Relaxed point defects in LiCd2Al5Te10 (I-4)

Each is one defect in a periodic cell, named by the atoms that it adds and removes. Nearby atoms may have rearranged, and its site needn't be the most stable one. Unless it was free, the lattice is the bulk crystal's, which may come from another functional.

One Te vacancy (Al20Cd8Li4Te39, charge +2), relaxed in r2SCAN+rVV10:
71
Lattice="0 0 11.8003 13.9255 0 0 0 13.9255 0" pbc="T T T"
Al 6.906 6.967 0.014
Al 4.082 1.398 0.092
Cd 5.569 11.062 0.064
Al 9.788 12.43 0.13
Li 0.01 13.787 0.083
Te 0.638 4.783 1.502
Te 8.906 7.78 1.548
Te 13.354 9.155 1.495
Te 2.144 0.607 1.602
Te 3.314 10.455 1.635
Te 11.734 13.255 1.607
Te 6.037 2.118 1.719
Te 5.028 6.204 1.661
Te 7.781 11.767 1.664
Li 13.915 6.993 2.925
Al 4.23 8.376 2.95
Al 1.415 2.664 2.973
Al 12.518 11.204 2.977
Al 6.966 13.894 2.968
Al 9.431 6.098 3.41
Te 9.124 0.888 4.187
Te 13.142 1.956 4.238
Te 4.829 13.068 4.248
Te 3.477 3.633 4.277
Te 7.524 4.738 4.31
Te 6.297 9.119 4.324
Te 10.434 10.264 4.274
Te 0.746 11.992 4.266
Te 2.158 7.563 4.414
Te 11.766 6.358 4.468
Cd 4.095 1.345 5.825
Al 8.402 2.783 5.844
Al 5.538 11.093 5.825
Cd 9.802 12.57 5.786
Al 13.913 0.006 5.869
Li 6.928 6.985 5.943
Cd 12.567 4.037 6.017
Al 2.826 5.531 5.975
Al 11.137 8.454 6.039
Cd 1.416 9.848 5.961
Te 6.355 2.159 7.399
Te 7.587 11.732 7.379
Te 1.923 0.746 7.499
Te 10.262 3.523 7.549
Te 4.773 6.316 7.487
Te 9.162 7.605 7.49
Te 3.667 10.428 7.547
Te 11.971 13.183 7.488
Te 0.839 4.848 7.559
Te 13.115 9.186 7.571
Al 11.192 1.409 8.769
Al 5.548 4.252 8.832
Al 0.031 7.029 8.785
Al 2.717 12.523 8.821
Al 8.371 9.67 8.862
Li 6.985 13.887 8.857
Te 11.8 6.117 10.081
Te 2.147 7.811 10.132
Te 13.285 1.98 10.228
Te 3.481 3.312 10.176
Te 7.716 5.045 10.18
Te 6.213 8.894 10.169
Te 10.461 10.597 10.164
Te 0.66 11.744 10.198
Te 9.203 0.555 10.32
Te 4.781 13.324 10.308
Al 13.101 4.245 11.264
Cd 7.831 2.634 11.526
Cd 2.93 5.62 11.7
Cd 11.17 8.363 11.723
Al 1.455 9.796 11.701

One Te vacancy (Al20Cd8Li4Te39, charge -2), relaxed in r2SCAN+rVV10:
71
Lattice="0 0 11.8003 13.9255 0 0 0 13.9255 0" pbc="T T T"
Al 9.771 12.562 0.042
Al 4.197 1.467 0.139
Cd 5.597 11.085 0.06
Cd 10.033 3.679 0.923
Te 6.329 2.147 1.411
Te 0.439 4.683 1.406
Te 13.283 9.074 1.463
Te 11.789 13.23 1.547
Te 2.178 0.663 1.573
Te 4.969 6.259 1.57
Te 3.291 10.456 1.605
Te 7.815 11.806 1.649
Te 8.776 7.713 1.653
Al 6.947 0.093 2.828
Al 9.276 5.302 2.836
Al 1.375 2.729 2.92
Al 4.204 8.371 2.923
Al 12.506 11.16 2.918
Li 13.797 6.838 2.959
Te 9.072 0.944 4.181
Te 3.484 3.651 4.211
Te 10.412 10.262 4.232
Te 0.718 11.982 4.234
Te 4.857 13.121 4.196
Te 13.149 1.966 4.257
Te 11.495 6.248 4.282
Te 6.253 9.137 4.342
Te 2.135 7.531 4.38
Te 7.376 4.837 4.564
Cd 9.784 12.6 5.713
Cd 4.158 1.405 5.788
Al 5.539 11.163 5.799
Al 8.311 2.828 5.873
Cd 12.45 4.152 5.944
Al 11.058 8.309 5.901
Cd 1.367 9.818 5.919
Al 13.875 13.918 5.854
Al 2.833 5.506 5.97
Li 6.879 7.05 6.041
Te 1.962 0.681 7.418
Te 7.578 11.817 7.389
Te 6.335 2.113 7.492
Te 0.8 4.849 7.485
Te 9.116 7.638 7.494
Te 13.052 9.084 7.454
Te 3.644 10.431 7.484
Te 11.942 13.116 7.452
Te 10.26 3.408 7.555
Te 4.741 6.252 7.564
Al 13.922 6.993 8.805
Al 8.377 9.719 8.843
Al 2.721 12.499 8.82
Al 11.216 1.311 8.875
Al 5.618 4.228 8.983
Li 7.123 0.048 9.075
Te 13.448 2.074 9.962
Te 11.865 6.1 10.11
Te 2.139 7.794 10.128
Te 6.21 8.939 10.136
Te 3.456 3.301 10.183
Te 10.443 10.598 10.2
Te 0.653 11.734 10.198
Te 4.758 13.329 10.303
Te 7.728 4.909 10.366
Te 9.251 0.873 10.582
Al 12.346 3.83 11.534
Li 0.025 0.022 11.746
Al 6.944 6.959 11.734
Cd 10.953 8.225 11.732
Al 1.401 9.752 11.701
Cd 2.742 5.54 11.762

One Te vacancy (Al20Cd8Li4Te39, charge +1, atomic moments summing to 0.4 μB), relaxed in r2SCAN+rVV10:
71
Lattice="0 0 11.8003 13.9255 0 0 0 13.9255 0" pbc="T T T"
Al 4.093 1.394 0.097
Cd 5.593 11.026 0.051
Al 9.783 12.411 0.116
Li 0.011 13.79 0.117
Te 0.625 4.776 1.491
Te 8.884 7.816 1.496
Te 13.343 9.141 1.471
Te 2.158 0.603 1.614
Te 5.051 6.201 1.638
Te 3.339 10.434 1.644
Te 11.72 13.237 1.609
Te 6.044 2.132 1.717
Te 7.781 11.768 1.671
Li 13.905 6.988 2.929
Al 1.408 2.666 2.971
Al 4.249 8.345 2.955
Al 12.509 11.178 2.968
Al 6.979 13.907 2.961
Al 9.165 6.738 3.936
Te 9.119 0.896 4.197
Te 13.143 1.96 4.243
Te 7.543 4.721 4.244
Te 4.845 13.054 4.239
Te 3.476 3.634 4.269
Te 10.45 10.226 4.284
Te 0.741 11.982 4.253
Te 11.767 6.327 4.416
Te 2.166 7.545 4.408
Te 6.304 9.064 4.365
Cd 9.814 12.561 5.746
Cd 4.116 1.343 5.813
Al 8.377 2.847 5.81
Al 5.558 11.081 5.819
Al 13.912 0.002 5.856
Cd 1.415 9.833 5.945
Cd 12.552 4.096 5.984
Al 2.819 5.514 5.986
Li 6.911 6.858 5.963
Al 11.202 8.367 6.004
Te 6.359 2.151 7.401
Te 7.607 11.723 7.365
Te 1.932 0.734 7.481
Te 10.264 3.509 7.536
Te 4.748 6.302 7.514
Te 9.192 7.591 7.485
Te 3.665 10.436 7.528
Te 11.976 13.161 7.475
Te 0.831 4.84 7.572
Te 13.125 9.2 7.575
Al 11.183 1.393 8.743
Al 5.536 4.228 8.836
Al 0.048 7.044 8.78
Al 2.726 12.524 8.823
Li 6.983 13.875 8.844
Al 8.389 9.656 8.853
Te 11.82 6.117 10.053
Te 2.16 7.812 10.148
Te 6.203 8.885 10.117
Te 10.482 10.603 10.141
Te 13.26 1.946 10.232
Te 3.465 3.296 10.182
Te 7.706 5.038 10.153
Te 0.681 11.759 10.226
Te 9.195 0.544 10.312
Te 4.791 13.312 10.315
Al 13.126 4.241 11.218
Cd 7.845 2.644 11.52
Cd 2.931 5.612 11.719
Cd 11.12 8.339 11.72
Al 1.462 9.792 11.717
Al 6.944 6.988 11.796

One Al vacancy (Al19Cd8Li4Te40, charge -3), relaxed in r2SCAN+rVV10:
71
Lattice="0 0 11.8003 13.9255 0 0 0 13.9255 0" pbc="T T T"
Al 4.136 1.415 0.081
Cd 8.352 2.864 0.122
Cd 5.572 11.067 0.122
Al 9.787 12.514 0.08
Te 0.63 4.815 1.462
Te 13.294 9.103 1.457
Te 2.168 0.702 1.575
Te 5.011 6.228 1.606
Te 8.911 7.691 1.605
Te 11.76 13.22 1.567
Te 6.114 2.129 1.669
Te 10.638 3.479 1.659
Te 3.291 10.443 1.66
Te 7.811 11.796 1.672
Al 6.962 0.001 2.989
Al 1.326 2.735 3.014
Al 9.713 5.562 2.958
Li 0.005 6.962 2.954
Al 4.215 8.36 2.958
Al 12.599 11.186 3.007
Te 9.107 0.822 4.254
Te 13.313 1.833 4.349
Te 3.5 3.639 4.271
Te 7.643 4.803 4.325
Te 6.284 9.129 4.323
Te 10.426 10.292 4.271
Te 0.623 12.093 4.321
Te 4.819 13.115 4.262
Te 11.753 6.365 4.445
Te 2.173 7.569 4.448
Al 8.432 2.817 5.819
Al 5.491 11.111 5.818
Cd 3.946 1.355 5.947
Cd 12.574 3.958 5.857
Li 6.964 6.966 5.898
Cd 1.346 9.983 5.855
Cd 9.975 12.582 5.937
Al 2.816 5.497 5.979
Al 11.108 8.433 5.978
Te 7.563 11.752 7.346
Te 6.362 2.171 7.352
Te 1.826 0.613 7.46
Te 10.289 3.499 7.528
Te 0.819 4.819 7.541
Te 4.802 6.283 7.472
Te 9.126 7.642 7.476
Te 13.107 9.108 7.536
Te 3.634 10.424 7.527
Te 12.095 13.302 7.462
Al 11.193 1.326 8.784
Al 5.565 4.214 8.839
Al 0.003 6.965 8.806
Al 8.362 9.713 8.838
Al 2.74 12.599 8.787
Li 6.969 13.924 8.843
Te 3.48 3.292 10.137
Te 11.799 6.119 10.125
Te 2.131 7.814 10.127
Te 10.445 10.639 10.137
Te 13.223 2.171 10.224
Te 7.695 5.016 10.191
Te 6.233 8.917 10.192
Te 0.706 11.761 10.227
Te 9.111 0.635 10.338
Te 4.821 13.299 10.337
Al 12.511 4.14 11.716
Cd 2.856 5.574 11.677
Cd 11.06 8.354 11.674
Al 1.414 9.789 11.717
Li 0.002 0.003 11.798
Al 6.959 6.964 11.799

One Al vacancy (Al19Cd8Li4Te40, charge -2, atomic moments summing to 0.6 μB), relaxed in r2SCAN+rVV10:
71
Lattice="0 0 11.8003 13.9255 0 0 0 13.9255 0" pbc="T T T"
Al 4.114 1.41 0.08
Cd 8.367 2.852 0.122
Cd 5.556 11.082 0.103
Al 9.81 12.524 0.086
Te 0.622 4.785 1.48
Te 13.297 9.154 1.481
Te 2.153 0.688 1.59
Te 6.111 2.122 1.648
Te 4.999 6.229 1.594
Te 8.91 7.688 1.604
Te 7.808 11.809 1.646
Te 11.774 13.25 1.601
Te 10.656 3.456 1.676
Te 3.278 10.463 1.658
Al 9.708 5.556 2.946
Li 0.001 6.97 2.927
Al 4.211 8.366 2.943
Al 6.968 0.004 2.976
Al 1.373 2.731 3.036
Al 12.576 11.217 3.052
Te 4.823 13.102 4.247
Te 9.108 0.823 4.258
Te 3.536 3.653 4.27
Te 7.636 4.804 4.313
Te 6.282 9.124 4.31
Te 10.413 10.291 4.279
Te 11.752 6.381 4.423
Te 2.173 7.546 4.427
Te 0.68 12.058 4.369
Te 13.395 1.819 4.478
Al 8.425 2.825 5.806
Al 5.499 11.101 5.808
Cd 4.038 1.37 5.909
Cd 12.545 4.023 5.862
Li 6.967 6.966 5.897
Cd 1.354 9.888 5.88
Cd 9.908 12.564 5.943
Al 2.827 5.5 5.988
Al 11.099 8.427 5.988
Te 1.834 0.637 7.377
Te 6.378 2.166 7.372
Te 7.544 11.75 7.37
Te 12.075 13.315 7.407
Te 10.275 3.526 7.522
Te 0.82 4.82 7.538
Te 4.805 6.286 7.483
Te 9.124 7.64 7.486
Te 13.097 9.102 7.547
Te 3.639 10.401 7.518
Al 2.706 12.556 8.746
Al 11.193 1.354 8.754
Al 5.559 4.212 8.848
Al 13.924 6.961 8.821
Al 8.369 9.712 8.854
Li 6.967 13.92 8.871
Te 3.455 3.274 10.123
Te 2.123 7.814 10.142
Te 10.464 10.653 10.137
Te 13.23 2.162 10.2
Te 7.689 5.005 10.2
Te 11.803 6.121 10.153
Te 6.234 8.92 10.195
Te 0.674 11.772 10.2
Te 9.137 0.634 10.328
Te 4.767 13.307 10.303
Al 12.514 4.122 11.715
Cd 2.838 5.56 11.679
Cd 11.066 8.372 11.693
Al 1.405 9.809 11.71
Li 13.922 0.007 11.793
Al 6.957 6.963 11.798

One interstitial Te atom (Al20Cd8Li4Te41, charge -2), loosely relaxed in r2SCAN+rVV10:
73
Lattice="0 0 11.8003 13.9255 0 0 0 13.9255 0" pbc="T T T"
Li 0.024 0.143 0.027
Cd 2.769 5.473 0.028
Cd 11.052 8.348 0.119
Cd 5.734 10.989 0.1
Al 9.822 12.519 0.147
Al 4.211 1.215 0.354
Te 10.496 3.311 1.431
Te 8.74 7.606 1.52
Te 13.421 9.104 1.548
Te 0.515 4.762 1.599
Te 4.988 6.287 1.579
Te 3.414 10.488 1.638
Te 11.823 13.241 1.631
Te 2.128 0.556 1.749
Te 6.278 1.938 1.733
Te 7.937 11.668 1.745
Al 9.452 5.355 2.675
Al 1.455 2.718 3.018
Al 4.327 8.423 2.954
Al 12.606 11.17 3.019
Al 7.094 13.784 3.064
Li 13.849 6.902 3.168
Te 3.654 3.659 4.024
Te 11.377 6.268 4.077
Te 7.506 4.649 4.226
Te 6.422 9.17 4.293
Te 4.902 13.034 4.304
Te 9.168 0.774 4.388
Te 13.268 1.918 4.39
Te 2.268 7.648 4.395
Te 10.686 10.082 4.417
Te 0.816 11.959 4.365
Li 7.526 6.996 5.648
Cd 4.061 1.437 5.723
Cd 12.175 4.082 5.771
Al 3.305 5.638 5.824
Cd 9.976 12.399 5.838
Al 8.258 2.775 5.86
Al 5.61 11.053 5.865
Al 0.07 13.887 5.994
Cd 1.371 9.797 6.135
Al 11.614 8.178 6.231
Te 13.566 6.321 6.684
Te 5.345 6.522 7.135
Te 6.187 2.216 7.412
Te 7.668 11.715 7.399
Te 9.384 7.612 7.524
Te 2.051 0.639 7.566
Te 10.118 3.526 7.58
Te 3.737 10.365 7.583
Te 12.018 13.259 7.605
Te 2.256 4.388 7.757
Te 13.096 9.709 7.903
Al 4.893 4.351 8.551
Li 6.952 0.019 8.784
Al 11.188 1.488 8.844
Al 8.486 9.635 8.856
Al 2.853 12.449 8.904
Al 13.784 7.397 9.018
Te 7.312 4.934 10.025
Te 13.305 2.273 10.132
Te 6.267 8.916 10.091
Te 2.191 7.728 10.175
Te 9.149 0.546 10.273
Te 11.783 6.207 10.269
Te 10.47 10.598 10.296
Te 0.834 11.842 10.41
Te 4.906 13.261 10.397
Te 3.515 3.094 10.565
Cd 8.18 2.862 11.649
Al 6.874 6.897 11.644
Al 12.482 4.151 11.723
Al 1.542 9.744 11.756

One interstitial Te atom (Al20Cd8Li4Te41, charge -1, atomic moments summing to 0.5 μB), relaxed in r2SCAN+rVV10:
73
Lattice="0 0 11.8003 13.9255 0 0 0 13.9255 0" pbc="T T T"
Li 0.023 0.084 0.018
Cd 8.34 2.768 0.009
Al 4.239 1.342 0.137
Cd 11.049 8.362 0.136
Cd 5.676 10.987 0.112
Al 9.827 12.497 0.135
Te 2.203 0.656 1.586
Te 10.585 3.382 1.581
Te 0.615 4.799 1.551
Te 4.997 6.202 1.56
Te 8.734 7.694 1.583
Te 13.419 9.097 1.567
Te 11.823 13.238 1.605
Te 6.216 2.045 1.685
Te 3.398 10.409 1.677
Te 7.884 11.726 1.714
Al 9.441 5.445 2.732
Al 1.511 2.737 2.978
Al 4.313 8.321 2.992
Al 12.602 11.185 3.006
Al 7.038 13.855 3.003
Li 0.016 6.909 3.175
Te 11.432 6.361 4.053
Te 3.661 3.631 4.16
Te 9.168 0.792 4.285
Te 13.3 1.924 4.303
Te 7.51 4.691 4.287
Te 6.395 9.106 4.335
Te 10.602 10.169 4.349
Te 0.825 11.983 4.322
Te 4.884 13.047 4.275
Te 2.312 7.525 4.522
Cd 12.198 4.097 5.667
Cd 4.083 1.377 5.793
Al 8.355 2.768 5.81
Li 7.255 6.944 5.841
Al 5.598 11.056 5.834
Cd 9.942 12.465 5.815
Al 0.072 13.913 5.948
Al 3.076 5.405 6.06
Al 11.467 8.274 6.116
Cd 1.35 9.786 6.074
Te 13.564 6.341 6.7
Te 6.346 2.104 7.395
Te 5.099 6.299 7.414
Te 7.664 11.696 7.373
Te 10.194 3.533 7.533
Te 9.326 7.608 7.496
Te 3.719 10.356 7.536
Te 2.029 0.632 7.577
Te 12.02 13.281 7.56
Te 1.522 4.277 7.747
Te 13.024 9.723 7.798
Al 11.217 1.492 8.835
Al 5.647 4.226 8.843
Li 7.01 13.856 8.828
Al 8.461 9.63 8.852
Al 2.828 12.419 8.874
Al 13.703 7.447 9.016
Te 2.133 7.788 10.114
Te 6.238 8.905 10.093
Te 13.274 2.241 10.224
Te 3.618 3.262 10.248
Te 7.764 4.991 10.193
Te 9.182 0.546 10.276
Te 11.753 6.206 10.286
Te 10.465 10.586 10.273
Te 4.885 13.248 10.35
Te 0.797 11.803 10.366
Cd 2.801 5.549 11.7
Al 6.895 6.954 11.707
Al 12.507 4.181 11.764
Al 1.517 9.748 11.765

One interstitial Cd atom (Al20Cd9Li4Te40, charge +2), relaxed in r2SCAN+rVV10:
73
Lattice="0 0 11.8003 13.9255 0 0 0 13.9255 0" pbc="T T T"
Al 4.239 1.446 0.025
Al 6.991 6.943 0.036
Cd 8.349 2.86 0.096
Al 9.8 12.478 0.093
Te 2.039 0.826 1.368
Te 3.417 10.242 1.448
Te 0.598 4.771 1.492
Te 13.319 9.096 1.498
Te 5.034 6.181 1.635
Te 11.753 13.26 1.621
Te 6.114 2.135 1.696
Te 10.613 3.431 1.671
Te 8.912 7.686 1.66
Te 7.838 11.75 1.698
Al 7.063 0.014 2.901
Al 12.438 11.141 2.911
Cd 2.775 12.561 2.914
Al 1.372 2.779 3.042
Al 9.68 5.522 2.96
Li 13.918 6.928 2.965
Al 4.281 8.267 3.033
Te 9.139 0.832 4.267
Te 13.17 1.909 4.296
Te 3.51 3.648 4.266
Te 7.606 4.768 4.318
Te 6.339 9.134 4.313
Te 10.421 10.233 4.3
Te 11.756 6.321 4.418
Te 2.172 7.528 4.428
Te 0.559 11.849 4.506
Te 5.026 13.185 4.481
Al 8.399 2.822 5.816
Cd 9.836 12.525 5.833
Li 6.988 6.937 5.901
Al 5.572 10.998 5.912
Al 13.889 0.06 6
Cd 4.084 1.527 5.989
Cd 12.533 4.091 6.008
Al 2.822 5.504 6.028
Al 11.108 8.335 6
Cd 1.41 9.638 6.135
Te 6.398 2.193 7.444
Te 7.606 11.704 7.424
Te 10.256 3.491 7.546
Te 4.804 6.307 7.478
Te 9.146 7.563 7.494
Te 1.936 0.727 7.583
Te 0.845 4.765 7.577
Te 13.057 9.04 7.613
Te 3.67 10.393 7.597
Te 11.962 13.175 7.571
Li 6.991 13.902 8.845
Al 11.169 1.414 8.861
Al 5.596 4.277 8.883
Al 13.902 6.887 8.875
Al 8.422 9.625 8.874
Al 2.726 12.49 8.864
Te 2.129 7.75 10.131
Te 13.246 2.175 10.208
Te 3.503 3.323 10.163
Te 7.739 5.023 10.211
Te 11.764 6.081 10.166
Te 6.26 8.848 10.172
Te 10.481 10.594 10.193
Te 0.646 11.739 10.208
Te 9.124 0.592 10.349
Te 4.805 13.297 10.311
Al 1.338 9.722 11.643
Al 12.465 4.111 11.739
Cd 11.04 8.295 11.73
Li 13.751 13.879 11.69
Cd 2.863 5.568 11.755
Cd 5.753 11.064 11.78

One interstitial Al atom (Al21Cd8Li4Te40, charge +3), relaxed in r2SCAN+rVV10:
73
Lattice="0 0 11.8003 13.9255 0 0 0 13.9255 0" pbc="T T T"
Cd 11.049 8.527 0.041
Al 4.178 1.404 0.06
Al 6.967 7.082 0.065
Cd 5.575 11.114 0.089
Al 9.799 12.502 0.093
Cd 8.404 2.688 0.189
Te 0.644 4.799 1.453
Te 13.361 9.167 1.494
Te 2.207 0.655 1.556
Te 5.035 6.216 1.597
Te 3.307 10.466 1.612
Te 7.826 11.773 1.646
Te 11.768 13.282 1.566
Te 6.124 2.135 1.669
Te 10.646 3.446 1.666
Te 8.929 7.727 1.655
Al 1.458 2.719 2.922
Al 9.702 5.55 2.922
Li 0.055 6.975 2.908
Al 4.244 8.385 2.909
Al 6.977 13.909 2.943
Al 12.542 11.234 2.958
Te 9.133 0.847 4.22
Te 13.221 1.927 4.23
Te 3.531 3.671 4.236
Te 4.837 13.082 4.222
Te 7.612 4.822 4.262
Te 6.315 9.159 4.266
Te 10.439 10.286 4.251
Te 0.767 12.013 4.26
Te 11.793 6.346 4.36
Te 2.192 7.584 4.403
Al 8.291 2.817 5.705
Cd 4.072 1.366 5.766
Cd 12.77 4.143 5.842
Li 6.817 6.941 5.759
Al 5.51 11.093 5.789
Cd 9.84 12.562 5.818
Al 0.051 0.02 5.887
Al 2.864 5.549 5.946
Al 11.247 8.409 5.878
Cd 1.422 9.863 5.937
Te 6.372 2.143 7.349
Te 9.078 7.681 7.331
Te 7.598 11.686 7.337
Te 10.369 3.436 7.379
Te 1.964 0.762 7.519
Te 4.814 6.344 7.479
Te 13.096 9.146 7.545
Te 3.666 10.423 7.534
Te 11.998 13.237 7.488
Te 0.909 4.816 7.574
Al 5.524 4.213 8.722
Al 0.093 7.011 8.718
Al 9.758 5.6 8.794
Al 2.73 12.52 8.819
Li 6.978 13.867 8.791
Al 11.263 1.362 8.934
Al 8.349 9.747 8.954
Te 2.129 7.817 10.131
Te 10.496 10.646 10.123
Te 13.34 2.198 10.185
Te 3.539 3.318 10.154
Te 6.206 8.909 10.175
Te 0.649 11.772 10.172
Te 9.14 0.594 10.273
Te 7.66 4.956 10.293
Te 11.879 6.207 10.262
Te 4.812 13.319 10.272
Cd 2.892 5.596 11.673
Al 1.438 9.831 11.677
Al 12.533 4.041 11.775
Li 0.035 13.914 11.798

One interstitial Al atom (Al21Cd8Li4Te40, charge +2, atomic moments summing to 0.4 μB), relaxed in r2SCAN+rVV10:
73
Lattice="0 0 11.8003 13.9255 0 0 0 13.9255 0" pbc="T T T"
Al 6.989 7.069 0.015
Cd 11.046 8.491 0.019
Al 4.171 1.432 0.069
Cd 8.416 2.746 0.132
Cd 5.573 11.099 0.086
Al 9.803 12.494 0.125
Te 0.622 4.777 1.463
Te 13.357 9.155 1.488
Te 2.208 0.661 1.564
Te 6.147 2.149 1.647
Te 5.063 6.225 1.592
Te 3.306 10.455 1.619
Te 11.794 13.287 1.563
Te 10.646 3.45 1.673
Te 8.916 7.723 1.657
Te 7.815 11.758 1.658
Al 1.45 2.71 2.945
Al 9.7 5.552 2.939
Li 0.011 6.957 2.933
Al 4.252 8.38 2.917
Al 12.562 11.238 2.947
Al 6.969 13.907 2.921
Te 9.137 0.825 4.171
Te 13.219 1.909 4.246
Te 10.453 10.302 4.22
Te 4.817 13.091 4.192
Te 3.522 3.666 4.25
Te 7.648 4.811 4.334
Te 6.312 9.169 4.279
Te 0.794 11.996 4.251
Te 11.753 6.349 4.431
Te 2.189 7.571 4.397
Al 8.357 2.762 5.726
Cd 4.084 1.358 5.782
Li 6.849 6.972 5.792
Al 5.517 11.127 5.783
Cd 9.854 12.574 5.805
Cd 12.692 4.099 5.897
Al 11.191 8.457 5.91
Cd 1.413 9.845 5.95
Al 0.049 13.912 5.89
Al 2.842 5.54 5.963
Te 6.37 2.16 7.343
Te 8.981 7.956 7.313
Te 7.544 11.873 7.339
Te 10.413 3.17 7.396
Te 1.959 0.757 7.521
Te 4.802 6.349 7.469
Te 3.673 10.436 7.528
Te 12.068 13.035 7.489
Te 0.886 4.797 7.575
Te 13.096 9.127 7.557
Al 9.791 5.655 8.512
Al 5.557 4.241 8.736
Al 0.06 6.982 8.752
Al 2.735 12.523 8.823
Li 6.959 0.047 8.871
Al 11.315 1.185 8.899
Al 8.297 9.915 8.935
Te 2.129 7.801 10.128
Te 10.481 10.666 10.148
Te 13.337 2.157 10.186
Te 3.554 3.338 10.153
Te 7.709 5.003 10.222
Te 6.197 8.938 10.159
Te 0.67 11.769 10.196
Te 9.17 0.567 10.305
Te 11.873 6.189 10.252
Te 4.798 13.326 10.299
Al 12.515 4.038 11.743
Cd 2.881 5.596 11.71
Al 1.446 9.808 11.683
Li 0.053 13.92 11.795

Te in place of one Li atom (Al20Cd8Li3Te41, charge +1), loosely relaxed in r2SCAN+rVV10:
72
Lattice="0 0 11.8003 13.9255 0 0 0 13.9255 0" pbc="T T T"
Al 9.695 12.444 0.03
Cd 8.341 2.908 0.082
Cd 5.558 11.024 0.079
Te 13.631 0.716 0.441
Te 0.646 4.753 1.467
Te 13.344 9.116 1.458
Te 6.123 2.142 1.645
Te 10.643 3.448 1.625
Te 5.04 6.2 1.621
Te 8.904 7.682 1.624
Te 3.297 10.429 1.631
Te 2.369 0.644 1.7
Te 7.765 11.772 1.658
Te 11.436 13.189 1.852
Al 6.956 0.002 2.948
Al 9.692 5.535 2.934
Li 0.021 6.938 2.936
Al 4.256 8.356 2.928
Al 1.423 2.746 3.02
Al 12.56 11.096 3.006
Te 4.826 13.094 4.245
Te 9.066 0.846 4.278
Te 13.198 1.92 4.301
Te 3.522 3.653 4.299
Te 7.616 4.783 4.291
Te 6.325 9.132 4.282
Te 10.437 10.236 4.275
Te 0.757 11.977 4.269
Te 11.759 6.346 4.393
Te 2.19 7.559 4.399
Al 8.36 2.836 5.818
Al 5.536 11.079 5.789
Cd 9.818 12.524 5.818
Cd 4.108 1.37 5.858
Li 6.975 6.968 5.872
Al 0.02 13.902 5.911
Cd 12.554 4.111 5.956
Al 2.846 5.548 5.989
Al 11.113 8.358 5.997
Cd 1.395 9.799 5.972
Te 6.361 2.162 7.411
Te 7.571 11.732 7.369
Te 1.955 0.682 7.536
Te 10.27 3.507 7.513
Te 0.834 4.866 7.536
Te 4.819 6.301 7.475
Te 9.132 7.598 7.479
Te 13.087 9.117 7.543
Te 3.685 10.377 7.506
Te 11.997 13.151 7.52
Al 11.154 1.378 8.741
Al 5.559 4.238 8.85
Al 8.375 9.669 8.842
Al 2.71 12.425 8.826
Al 0.008 6.999 8.853
Li 7.006 13.903 8.85
Te 13.265 2.47 9.959
Te 3.461 3.288 10.136
Te 11.764 6.211 10.133
Te 2.178 7.758 10.125
Te 10.472 10.625 10.134
Te 7.707 5.027 10.165
Te 6.235 8.892 10.173
Te 0.677 11.66 10.174
Te 9.177 0.637 10.334
Te 4.806 13.26 10.27
Al 12.47 4.27 11.726
Cd 2.907 5.57 11.711
Al 1.467 9.747 11.665
Al 4.245 1.41 11.777
Al 6.967 6.957 11.797
Cd 11.043 8.387 11.753

Te in place of one Li atom (Al20Cd8Li3Te41, charge +3), relaxed in r2SCAN+rVV10:
72
Lattice="0 0 11.8003 13.9255 0 0 0 13.9255 0" pbc="T T T"
Al 1.474 9.675 0.008
Cd 8.319 2.935 0.086
Cd 5.603 10.998 0.09
Te 0.647 4.778 1.467
Te 13.278 9.151 1.472
Te 5.035 6.217 1.633
Te 8.886 7.702 1.635
Te 2.36 0.663 1.745
Te 6.112 2.166 1.679
Te 10.609 3.46 1.66
Te 3.318 10.467 1.667
Te 7.812 11.776 1.679
Te 11.575 13.266 1.734
Al 6.962 0.008 2.94
Li 0.003 6.963 2.938
Al 9.676 5.566 2.961
Al 4.251 8.354 2.962
Al 1.37 2.8 3.058
Al 12.559 11.128 3.065
Te 9.106 0.82 4.237
Te 4.825 13.111 4.24
Te 13.158 1.941 4.29
Te 3.514 3.653 4.27
Te 7.611 4.782 4.314
Te 6.317 9.143 4.309
Te 10.413 10.278 4.272
Te 0.772 11.997 4.288
Te 11.753 6.384 4.402
Te 2.173 7.548 4.407
Cd 4.141 1.397 5.849
Al 8.399 2.827 5.799
Al 5.529 11.098 5.794
Cd 9.781 12.533 5.848
Al -0.001 0.004 5.903
Li 6.965 6.968 5.9
Cd 12.527 4.151 5.954
Al 2.825 5.527 5.999
Al 11.099 8.399 5.999
Cd 1.394 9.784 5.953
Te 6.382 2.165 7.395
Te 7.544 11.752 7.39
Te 1.936 0.767 7.518
Te 10.272 3.517 7.527
Te 4.786 6.306 7.479
Te 9.146 7.613 7.488
Te 3.655 10.411 7.527
Te 11.99 13.16 7.517
Te 0.818 4.825 7.559
Te 13.107 9.105 7.557
Al 11.129 1.378 8.742
Al 2.811 12.556 8.741
Al 5.57 4.244 8.838
Al 8.36 9.678 8.838
Al 0.005 6.969 8.856
Li 6.971 13.922 8.863
Te 13.259 2.366 10.054
Te 3.454 3.317 10.135
Te 11.774 6.128 10.123
Te 2.168 7.816 10.114
Te 10.47 10.613 10.138
Te 0.675 11.565 10.068
Te 7.705 5.04 10.161
Te 6.222 8.893 10.165
Te 9.15 0.658 10.333
Te 4.785 13.282 10.335
Cd 2.924 5.604 11.711
Cd 10.997 8.329 11.72
Al 4.242 1.472 11.797
Al 12.456 4.247 11.799
Al 6.96 6.963 11.798
Al 9.681 12.463 11.793
Te 0.003 13.909 11.796
